Relaxed structures from a DFT study of the bcc Mo(110) / D513 Ni2Al3(11-20) junction

They can include metastable forms and reference structures, such as a clean host or a free molecule. Learned potentials proposed many of the starting structures, and made any amorphous part.

The stack (30 Al, 45 Mo and 20 Ni atoms), relaxed in r2SCAN under constraints:
95
Lattice="8.3304 0 0 -2.8069 7.8432 0 0 0 33" pbc="T T F"
Mo 0.921 1.307 6.5
Mo 3.697 1.307 6.5
Mo 6.474 1.307 6.5
Mo -0.015 3.922 6.5
Mo 2.762 3.922 6.5
Mo 5.539 3.922 6.5
Mo -0.951 6.536 6.5
Mo 1.826 6.536 6.5
Mo 4.603 6.536 6.5
Mo 0 0 8.694
Mo 2.777 0 8.694
Mo 5.554 0 8.694
Mo -0.936 2.614 8.694
Mo 1.841 2.614 8.694
Mo 4.618 2.614 8.694
Mo -1.871 5.229 8.694
Mo 0.906 5.229 8.694
Mo 3.682 5.229 8.694
Mo 0.921 1.309 10.891
Mo 3.698 1.307 10.893
Mo 6.472 1.309 10.894
Mo -0.014 3.922 10.895
Mo 2.764 3.923 10.895
Mo 5.54 3.92 10.901
Mo -0.951 6.537 10.893
Mo 1.825 6.537 10.893
Mo 4.605 6.535 10.895
Mo -0.926 2.615 13.092
Mo 1.861 2.623 13.085
Mo 4.618 2.627 13.093
Mo 0.896 5.218 13.083
Mo 3.673 5.231 13.099
Mo 6.453 5.225 13.093
Mo -2.806 7.839 13.076
Mo -0.027 7.842 13.08
Mo 2.74 7.84 13.072
Mo 0.987 1.312 15.202
Mo 6.515 1.34 15.241
Mo 5.527 3.942 15.246
Mo 1.782 6.509 15.204
Mo 3.769 1.301 15.277
Mo -0.016 3.876 15.275
Mo 2.729 3.925 15.296
Mo -0.988 6.542 15.254
Mo 4.595 6.593 15.279
Al -0.231 1.658 17.507
Al 2.507 2.042 17.498
Ni 6.799 3.616 17.477
Ni 4.167 3.844 17.473
Al 0.12 5.494 17.486
Al 2.881 5.858 17.496
Ni -1.417 7.732 17.472
Ni 1.178 7.651 17.476
Al 5.323 1.734 17.609
Al 5.679 5.728 17.588
Ni 1.235 1.707 19.533
Al -0.038 3.813 19.539
Ni 1.389 5.802 19.525
Al -0.105 7.666 19.523
Ni 6.907 1.851 19.572
Al 2.66 3.695 19.552
Al 5.481 3.745 19.559
Ni 4.053 5.638 19.559
Al 5.429 7.577 19.572
Al 2.708 7.762 19.585
Al 5.432 1.712 21.589
Al -0.073 1.781 21.579
Al 2.744 1.872 21.559
Ni 6.814 3.673 21.575
Ni 4.141 3.828 21.577
Al -0.119 5.627 21.557
Al 2.696 5.719 21.575
Al 5.523 5.788 21.582
Ni 1.231 7.595 21.575
Ni -1.418 7.748 21.574
Ni 1.258 1.711 23.593
Ni 6.933 1.867 23.593
Al 2.657 3.667 23.593
Al -0.035 3.833 23.593
Al 5.476 3.75 23.593
Ni 4.02 5.633 23.593
Ni 1.364 5.789 23.593
Al 5.419 7.589 23.593
Al -0.092 7.672 23.593
Al 2.727 7.755 23.593
Al 5.442 1.706 25.615
Al -0.07 1.789 25.615
Al 2.749 1.872 25.615
Ni 6.804 3.672 25.615
Ni 4.148 3.828 25.615
Al -0.127 5.628 25.615
Al 2.692 5.711 25.615
Al 5.511 5.794 25.615
Ni 1.236 7.594 25.615
Ni -1.42 7.75 25.615

The stack (30 Al, 45 Mo and 20 Ni atoms), relaxed in r2SCAN under constraints:
95
Lattice="8.3304 0 0 -2.8069 7.8432 0 0 0 33" pbc="T T F"
Mo 0.921 1.307 6.5
Mo 3.697 1.307 6.5
Mo 6.474 1.307 6.5
Mo -0.015 3.922 6.5
Mo 2.762 3.922 6.5
Mo 5.539 3.922 6.5
Mo -0.951 6.536 6.5
Mo 1.826 6.536 6.5
Mo 4.603 6.536 6.5
Mo 0 0 8.694
Mo 2.777 0 8.694
Mo 5.554 0 8.694
Mo -0.936 2.614 8.694
Mo 1.841 2.614 8.694
Mo 4.618 2.614 8.694
Mo -1.871 5.229 8.694
Mo 0.906 5.229 8.694
Mo 3.682 5.229 8.694
Mo 0.923 1.308 10.892
Mo 3.696 1.306 10.893
Mo 6.473 1.307 10.897
Mo -0.018 3.919 10.898
Mo 2.759 3.924 10.896
Mo 5.537 3.919 10.898
Mo -0.953 6.533 10.894
Mo 1.826 6.534 10.889
Mo 4.607 6.536 10.89
Mo 2.776 0.015 13.069
Mo 5.564 0.003 13.073
Mo -0.912 2.609 13.094
Mo 1.843 2.609 13.102
Mo 4.616 2.626 13.085
Mo 0.893 5.225 13.082
Mo 3.666 5.217 13.098
Mo 6.447 5.231 13.092
Mo -2.805 7.84 13.087
Mo 3.729 1.322 15.21
Mo 0.02 3.928 15.243
Mo 5.543 3.902 15.234
Mo 1.75 6.542 15.18
Mo 0.959 1.267 15.28
Mo 6.509 1.277 15.255
Mo 2.767 3.968 15.318
Mo -1.027 6.509 15.263
Mo 4.558 6.545 15.283
Al 0.29 5.83 17.442
Ni 4.195 0.171 17.458
Al 5.449 2.222 17.523
Al 0.011 2.341 17.499
Al 2.707 2.252 17.525
Ni -1.431 4.207 17.468
Ni 4.331 4.305 17.468
Al 2.906 6.106 17.491
Ni 7.043 0.285 17.612
Al 5.829 6.316 17.597
Al 2.836 0.303 19.475
Ni 7.032 2.311 19.503
Al 2.798 4.141 19.5
Al 5.6 4.225 19.538
Ni 1.477 6.242 19.516
Ni 4.182 6.151 19.517
Al 5.583 0.385 19.573
Ni 1.381 2.185 19.555
Al 0.08 4.282 19.585
Al 0.004 0.265 19.678
Ni 1.517 0.375 21.544
Ni 4.268 4.309 21.547
Ni 4.157 0.222 21.559
Al 5.557 2.181 21.563
Al 0.052 2.273 21.581
Al 2.873 2.352 21.552
Ni -1.406 4.14 21.563
Al 0.001 6.099 21.561
Al 2.816 6.187 21.555
Al 5.645 6.252 21.59
Al 0.017 0.217 23.581
Al 2.836 0.3 23.581
Al 5.655 0.383 23.581
Ni 1.38 2.183 23.581
Ni 7.054 2.339 23.581
Al 2.779 4.139 23.581
Al 5.598 4.222 23.581
Al 0.086 4.305 23.581
Ni 4.142 6.105 23.581
Ni 1.485 6.261 23.581
Ni 4.164 0.223 25.603
Ni 1.508 0.378 25.603
Al 5.563 2.178 25.603
Al 0.052 2.261 25.603
Al 2.871 2.344 25.603
Ni -1.405 4.144 25.603
Ni 4.27 4.3 25.603
Al -0.005 6.1 25.603
Al 2.813 6.183 25.603
Al 5.632 6.266 25.603

The stack (30 Al, 45 Mo and 20 Ni atoms), relaxed in r2SCAN under constraints:
95
Lattice="8.3304 0 0 -2.8069 7.8432 0 0 0 33" pbc="T T F"
Mo 0.921 1.307 6.5
Mo 3.697 1.307 6.5
Mo 6.474 1.307 6.5
Mo -0.015 3.922 6.5
Mo 2.762 3.922 6.5
Mo 5.539 3.922 6.5
Mo -0.951 6.536 6.5
Mo 1.826 6.536 6.5
Mo 4.603 6.536 6.5
Mo 0 0 8.694
Mo 2.777 0 8.694
Mo 5.554 0 8.694
Mo -0.936 2.614 8.694
Mo 1.841 2.614 8.694
Mo 4.618 2.614 8.694
Mo -1.871 5.229 8.694
Mo 0.906 5.229 8.694
Mo 3.682 5.229 8.694
Mo 0.923 1.304 10.897
Mo 3.7 1.31 10.898
Mo 6.476 1.309 10.899
Mo -0.014 3.923 10.893
Mo 2.759 3.921 10.893
Mo 5.539 3.922 10.897
Mo -0.951 6.538 10.89
Mo 1.828 6.539 10.894
Mo 4.599 6.536 10.891
Mo 0.017 0.012 13.099
Mo 2.789 0.004 13.083
Mo 1.838 2.62 13.103
Mo 4.594 2.619 13.095
Mo 7.396 2.601 13.085
Mo 0.906 5.214 13.07
Mo 3.681 5.233 13.087
Mo 6.448 5.225 13.074
Mo 2.758 7.841 13.093
Mo 3.664 1.303 15.244
Mo 6.47 1.326 15.236
Mo -0.05 3.906 15.212
Mo -0.874 6.531 15.182
Mo 0.917 1.262 15.319
Mo 2.718 3.96 15.279
Mo 5.499 3.95 15.256
Mo 4.647 6.525 15.283
Mo 1.901 6.558 15.266
Al 0.587 7.266 17.44
Ni 7.69 0.938 17.468
Ni 5.122 1.039 17.47
Al 3.678 2.9 17.499
Al 0.986 2.989 17.525
Al 6.575 3.024 17.521
Ni -0.491 5.074 17.456
Al -2.026 6.975 17.491
Ni 4.975 4.956 17.612
Al 3.382 6.772 17.597
Al 6.422 1.021 19.538
Al 0.894 1.101 19.498
Ni 4.99 2.934 19.502
Al 0.858 4.942 19.476
Ni -0.593 6.845 19.515
Ni 5.031 6.936 19.517
Al 3.613 0.962 19.587
Ni 2.312 3.058 19.555
Al 6.441 4.859 19.57
Al 3.689 4.979 19.68
Ni 7.754 0.935 21.546
Ni 2.175 4.869 21.544
Ni 5.098 1.104 21.562
Al 0.818 2.892 21.551
Al 3.639 2.971 21.581
Al 6.465 3.064 21.562
Ni -0.466 5.022 21.558
Al 3.569 6.835 21.59
Al -1.932 6.9 21.554
Al 0.884 6.988 21.561
Al 3.605 0.939 23.58
Al 6.424 1.022 23.58
Al 0.913 1.105 23.58
Ni 4.968 2.905 23.58
Ni 2.312 3.06 23.58
Al 0.855 4.943 23.58
Al 6.367 4.86 23.58
Al 3.674 5.026 23.58
Ni -0.601 6.826 23.58
Ni 5.073 6.982 23.58
Ni 7.752 0.944 25.602
Ni 5.096 1.1 25.602
Al 0.821 2.9 25.602
Al 3.64 2.982 25.602
Al 6.459 3.065 25.602
Ni 2.183 4.865 25.602
Ni -0.473 5.021 25.602
Al 3.582 6.821 25.602
Al -1.929 6.904 25.602
Al 0.89 6.987 25.602

The stack (30 Al, 45 Mo and 20 Ni atoms), relaxed in r2SCAN under constraints:
95
Lattice="8.3304 0 0 -2.8069 7.8432 0 0 0 33" pbc="T T F"
Mo 0.921 1.307 6.5
Mo 3.697 1.307 6.5
Mo 6.474 1.307 6.5
Mo -0.015 3.922 6.5
Mo 2.762 3.922 6.5
Mo 5.539 3.922 6.5
Mo -0.951 6.536 6.5
Mo 1.826 6.536 6.5
Mo 4.603 6.536 6.5
Mo 0 0 8.694
Mo 2.777 0 8.694
Mo 5.554 0 8.694
Mo -0.936 2.614 8.694
Mo 1.841 2.614 8.694
Mo 4.618 2.614 8.694
Mo -1.871 5.229 8.694
Mo 0.906 5.229 8.694
Mo 3.682 5.229 8.694
Mo 0.922 1.304 10.897
Mo 3.703 1.304 10.899
Mo 6.473 1.307 10.903
Mo -0.026 3.924 10.894
Mo 2.763 3.92 10.897
Mo 5.531 3.922 10.894
Mo -0.956 6.537 10.895
Mo 1.826 6.535 10.896
Mo 4.598 6.543 10.902
Mo 2.778 0.003 13.093
Mo 8.316 0.023 13.096
Mo 1.835 2.626 13.053
Mo 4.626 2.604 13.104
Mo 7.389 2.603 13.069
Mo 0.909 5.232 13.074
Mo 3.68 5.236 13.102
Mo 6.437 5.234 13.088
Mo 2.76 7.836 13.138
Mo 3.674 1.288 15.239
Mo 0.922 1.377 15.242
Mo -0.01 3.928 15.217
Mo 2.761 3.937 15.205
Mo 5.551 3.9 15.237
Mo -0.979 6.538 15.165
Mo 1.809 6.472 15.298
Mo 6.466 1.264 15.355
Mo 4.545 6.532 15.384
Ni 5.16 0.016 17.246
Al 6.39 5.407 17.321
Al 4.809 2.508 17.426
Ni 3.747 4.712 17.399
Ni 0.656 5.029 17.366
Al 0 7.526 17.363
Ni 0.543 0.529 17.47
Al -0.757 2.744 17.458
Al 1.992 2.746 17.473
Al 4.267 6.901 18.082
Al 2.22 4.938 19.351
Ni 6.238 2.803 19.528
Ni 3.566 2.953 19.474
Al -0.574 4.702 19.536
Ni 0.705 6.744 19.504
Ni -1.982 6.825 19.455
Al 4.931 0.794 19.56
Al 2.196 0.991 19.628
Al 7.813 1.065 19.595
Al 4.997 4.848 19.64
Al 2.094 2.826 21.528
Al 4.883 2.846 21.547
Ni 3.458 4.781 21.532
Ni 0.839 4.92 21.503
Al 4.867 6.739 21.534
Al -0.656 6.774 21.524
Ni 0.725 0.853 21.588
Ni 6.38 0.999 21.556
Al -0.607 2.982 21.58
Al 2.168 6.891 21.568
Al 4.888 0.844 23.565
Al 7.707 0.927 23.565
Al 2.195 1.01 23.565
Ni 6.251 2.81 23.565
Ni 3.594 2.965 23.565
Al -0.681 4.765 23.565
Al 2.138 4.848 23.565
Al 4.957 4.931 23.565
Ni 0.682 6.731 23.565
Ni -1.974 6.887 23.565
Ni 0.704 0.849 25.587
Ni 6.379 1.005 25.587
Al 2.104 2.805 25.587
Al 4.923 2.888 25.587
Al -0.589 2.971 25.587
Ni 3.466 4.771 25.587
Ni 0.81 4.926 25.587
Al 4.865 6.726 25.587
Al -0.646 6.809 25.587
Al 2.173 6.892 25.587

The stack (30 Al, 45 Mo and 20 Ni atoms), relaxed in r2SCAN under constraints:
95
Lattice="8.3304 0 0 -2.8069 7.8432 0 0 0 33" pbc="T T F"
Mo 0.921 1.307 6.5
Mo 3.697 1.307 6.5
Mo 6.474 1.307 6.5
Mo -0.015 3.922 6.5
Mo 2.762 3.922 6.5
Mo 5.539 3.922 6.5
Mo -0.951 6.536 6.5
Mo 1.826 6.536 6.5
Mo 4.603 6.536 6.5
Mo 0 0 8.694
Mo 2.777 0 8.694
Mo 5.554 0 8.694
Mo -0.936 2.614 8.694
Mo 1.841 2.614 8.694
Mo 4.618 2.614 8.694
Mo -1.871 5.229 8.694
Mo 0.906 5.229 8.694
Mo 3.682 5.229 8.694
Mo 0.92 1.308 10.904
Mo 3.694 1.311 10.896
Mo 6.477 1.306 10.898
Mo -0.015 3.916 10.89
Mo 2.762 3.916 10.891
Mo 5.542 3.921 10.889
Mo -0.953 6.544 10.901
Mo 1.825 6.538 10.897
Mo 4.608 6.538 10.89
Mo 0.003 0.02 13.12
Mo 2.757 0.016 13.11
Mo 1.827 2.6 13.111
Mo 4.616 2.604 13.069
Mo 7.4 2.596 13.087
Mo -1.854 5.249 13.07
Mo 0.914 5.219 13.071
Mo 3.693 5.227 13.074
Mo 2.752 7.833 13.065
Mo 3.759 1.347 15.233
Mo 5.567 3.905 15.177
Mo -0.015 3.959 15.242
Mo 1.799 6.465 15.185
Mo 4.577 6.521 15.234
Mo 6.464 1.29 15.287
Mo 2.781 3.928 15.268
Mo -0.934 6.554 15.267
Mo 0.893 1.318 15.404
Al 5.967 5.368 17.305
Al 7.133 2.901 17.391
Ni 3.046 5.663 17.429
Ni 2.758 1.574 17.483
Al 4.295 3.353 17.456
Ni 0.199 5.572 17.491
Al 1.645 7.71 17.459
Al 1.506 3.569 17.56
Ni -1.432 7.506 17.582
Al 4.499 7.837 17.603
Al 1.356 1.527 19.429
Ni 5.771 3.725 19.416
Ni 0.209 7.628 19.449
Ni 0.036 3.584 19.472
Al 1.541 5.514 19.526
Al 4.277 5.542 19.515
Ni 2.902 7.484 19.508
Al 4.268 1.774 19.553
Al -1.191 5.741 19.601
Al 6.927 1.64 19.758
Ni 2.845 1.599 21.525
Ni 0.201 1.761 21.543
Al 4.274 3.548 21.549
Al 1.575 3.705 21.506
Ni 5.631 5.526 21.527
Ni 2.968 5.661 21.538
Al 1.513 7.56 21.524
Al -1.227 3.688 21.555
Al -1.297 7.491 21.572
Al 4.349 7.606 21.578
Al 7.048 1.589 23.56
Al 1.536 1.672 23.56
Al 4.355 1.755 23.56
Ni 0.08 3.555 23.56
Ni 5.754 3.711 23.56
Al 1.479 5.511 23.56
Al 4.298 5.594 23.56
Al -1.214 5.677 23.56
Ni 2.841 7.477 23.56
Ni 0.185 7.633 23.56
Ni 2.864 1.594 25.582
Ni 0.208 1.75 25.582
Al -1.248 3.633 25.582
Al 4.263 3.55 25.582
Al 1.571 3.716 25.582
Ni 5.626 5.516 25.582
Ni 2.97 5.672 25.582
Al -1.305 7.472 25.582
Al 1.513 7.555 25.582
Al 4.332 7.638 25.582

The stack (30 Al, 45 Mo and 20 Ni atoms), relaxed in r2SCAN under constraints:
95
Lattice="8.3304 0 0 -2.8069 7.8432 0 0 0 33" pbc="T T F"
Mo 0.921 1.307 6.5
Mo 3.697 1.307 6.5
Mo 6.474 1.307 6.5
Mo -0.015 3.922 6.5
Mo 2.762 3.922 6.5
Mo 5.539 3.922 6.5
Mo -0.951 6.536 6.5
Mo 1.826 6.536 6.5
Mo 4.603 6.536 6.5
Mo 0 0 8.694
Mo 2.777 0 8.694
Mo 5.554 0 8.694
Mo -0.936 2.614 8.694
Mo 1.841 2.614 8.694
Mo 4.618 2.614 8.694
Mo -1.871 5.229 8.694
Mo 0.906 5.229 8.694
Mo 3.682 5.229 8.694
Mo 0.923 1.308 10.899
Mo 3.698 1.308 10.899
Mo 6.469 1.305 10.893
Mo -0.02 3.92 10.895
Mo 2.767 3.919 10.898
Mo 5.539 3.918 10.895
Mo -0.954 6.542 10.892
Mo 1.818 6.537 10.899
Mo 4.601 6.539 10.892
Mo 2.776 0.005 13.126
Mo 5.541 0.006 13.096
Mo 8.324 0.007 13.077
Mo -0.931 2.621 13.089
Mo 1.852 2.601 13.091
Mo 4.618 2.595 13.106
Mo 0.896 5.244 13.068
Mo 3.679 5.223 13.061
Mo 6.448 5.242 13.082
Mo -0.026 3.903 15.212
Mo 2.779 3.939 15.185
Mo 5.548 3.928 15.249
Mo 1.807 6.498 15.242
Mo -0.996 6.567 15.239
Mo 4.587 6.551 15.227
Mo 0.897 1.335 15.285
Mo 6.502 1.295 15.259
Mo 3.672 1.275 15.408
Al 5.433 2.429 17.428
Al 1.381 4.722 17.422
Al -1.42 4.921 17.439
Al 4.123 5.048 17.428
Al 2.896 7.629 17.365
Ni -0.192 2.625 17.494
Ni 2.986 2.931 17.522
Ni 0.245 6.785 17.453
Ni 5.59 7.113 17.46
Al 1.81 0.942 17.728
Ni 0.027 0.891 19.506
Ni 5.726 1.008 19.502
Ni 2.778 4.766 19.501
Ni 0.086 4.922 19.46
Al -1.344 6.805 19.506
Al 1.398 2.834 19.555
Al 4.118 2.78 19.627
Al 4.214 6.725 19.589
Al 1.469 6.911 19.583
Al 7.031 2.986 19.667
Al 1.429 4.857 21.546
Al 4.198 0.841 21.593
Al 7.019 0.932 21.569
Al 1.49 1.019 21.553
Ni 5.549 2.817 21.578
Ni 2.873 2.966 21.607
Al -1.388 4.791 21.579
Al 4.247 4.927 21.56
Ni -0.021 6.745 21.562
Ni 5.665 6.891 21.559
Ni 0.003 0.852 23.589
Ni 5.677 1.007 23.589
Al 1.402 2.807 23.589
Al 4.221 2.89 23.589
Al 7.04 2.973 23.589
Ni 2.765 4.773 23.589
Ni 0.109 4.929 23.589
Al 4.164 6.729 23.589
Al -1.348 6.812 23.589
Al 1.471 6.895 23.589
Al 4.186 0.847 25.611
Al 7.005 0.93 25.611
Al 1.494 1.013 25.611
Ni 5.549 2.813 25.611
Ni 2.893 2.968 25.611
Al -1.382 4.768 25.611
Al 1.437 4.851 25.611
Al 4.256 4.934 25.611
Ni -0.02 6.734 25.611
Ni 5.655 6.89 25.611

One of the parted halves (45 Mo atoms), relaxed in r2SCAN with the first 18 atoms held:
45
Lattice="8.3304 0 0 -2.8069 7.8432 0 0 0 33" pbc="T T F"
Mo 0.921 1.307 6.5
Mo 3.697 1.307 6.5
Mo 6.474 1.307 6.5
Mo -0.015 3.922 6.5
Mo 2.762 3.922 6.5
Mo 5.539 3.922 6.5
Mo -0.951 6.536 6.5
Mo 1.826 6.536 6.5
Mo 4.603 6.536 6.5
Mo 0 0 8.694
Mo 2.777 0 8.694
Mo 5.554 0 8.694
Mo -0.936 2.614 8.694
Mo 1.841 2.614 8.694
Mo 4.618 2.614 8.694
Mo -1.871 5.229 8.694
Mo 0.906 5.229 8.694
Mo 3.682 5.229 8.694
Mo 0.921 1.308 10.893
Mo 3.697 1.307 10.893
Mo 6.474 1.307 10.893
Mo -0.015 3.922 10.892
Mo 2.762 3.922 10.893
Mo 5.538 3.921 10.893
Mo -0.951 6.536 10.893
Mo 1.826 6.536 10.893
Mo 4.603 6.537 10.892
Mo 0 0 13.109
Mo 2.777 0 13.109
Mo 5.554 0.001 13.109
Mo -0.936 2.615 13.109
Mo 1.841 2.615 13.109
Mo 4.618 2.615 13.109
Mo -1.871 5.229 13.109
Mo 0.906 5.229 13.109
Mo 3.682 5.23 13.109
Mo 0.921 1.308 15.176
Mo 3.698 1.308 15.176
Mo 6.474 1.308 15.177
Mo -0.015 3.923 15.177
Mo 2.762 3.923 15.177
Mo 5.539 3.922 15.177
Mo -0.95 6.537 15.176
Mo 1.826 6.537 15.177
Mo 4.603 6.537 15.177

One of the parted halves (30 Al and 20 Ni atoms), relaxed in r2SCAN with the first 20 atoms held:
50
Lattice="8.3304 0 0 -2.8069 7.8432 0 0 0 33" pbc="T T F"
Ni 1.258 1.711 23.593
Ni 6.933 1.867 23.593
Al 2.657 3.667 23.593
Al -0.035 3.833 23.593
Al 5.476 3.75 23.593
Ni 4.02 5.633 23.593
Ni 1.364 5.789 23.593
Al 5.419 7.589 23.593
Al -0.092 7.672 23.593
Al 2.727 7.755 23.593
Al 5.442 1.706 25.615
Al -0.07 1.789 25.615
Al 2.749 1.872 25.615
Ni 6.804 3.672 25.615
Ni 4.148 3.828 25.615
Al -0.127 5.628 25.615
Al 2.692 5.711 25.615
Al 5.511 5.794 25.615
Ni 1.236 7.594 25.615
Ni -1.42 7.75 25.615
Al 5.415 1.707 17.511
Al -0.069 1.789 17.478
Al 2.778 1.872 17.51
Al -0.154 5.628 17.511
Al 2.693 5.711 17.478
Al 5.539 5.794 17.51
Ni 6.775 3.661 17.598
Ni 4.179 3.84 17.598
Ni 1.207 7.582 17.598
Ni -1.39 7.762 17.598
Al 2.662 3.666 19.518
Al -0.038 3.833 19.518
Al 5.423 7.588 19.518
Al 2.724 7.755 19.518
Ni 1.252 1.725 19.571
Ni 6.94 1.854 19.571
Al 5.477 3.75 19.568
Ni 4.014 5.646 19.571
Ni 1.371 5.775 19.571
Al -0.091 7.672 19.568
Al 5.444 1.7 21.568
Al -0.069 1.789 21.575
Al 2.748 1.878 21.568
Ni 6.808 3.676 21.577
Ni 4.145 3.824 21.577
Al -0.125 5.622 21.568
Al 2.692 5.711 21.576
Al 5.509 5.8 21.568
Ni 1.24 7.598 21.576
Ni -1.424 7.746 21.576
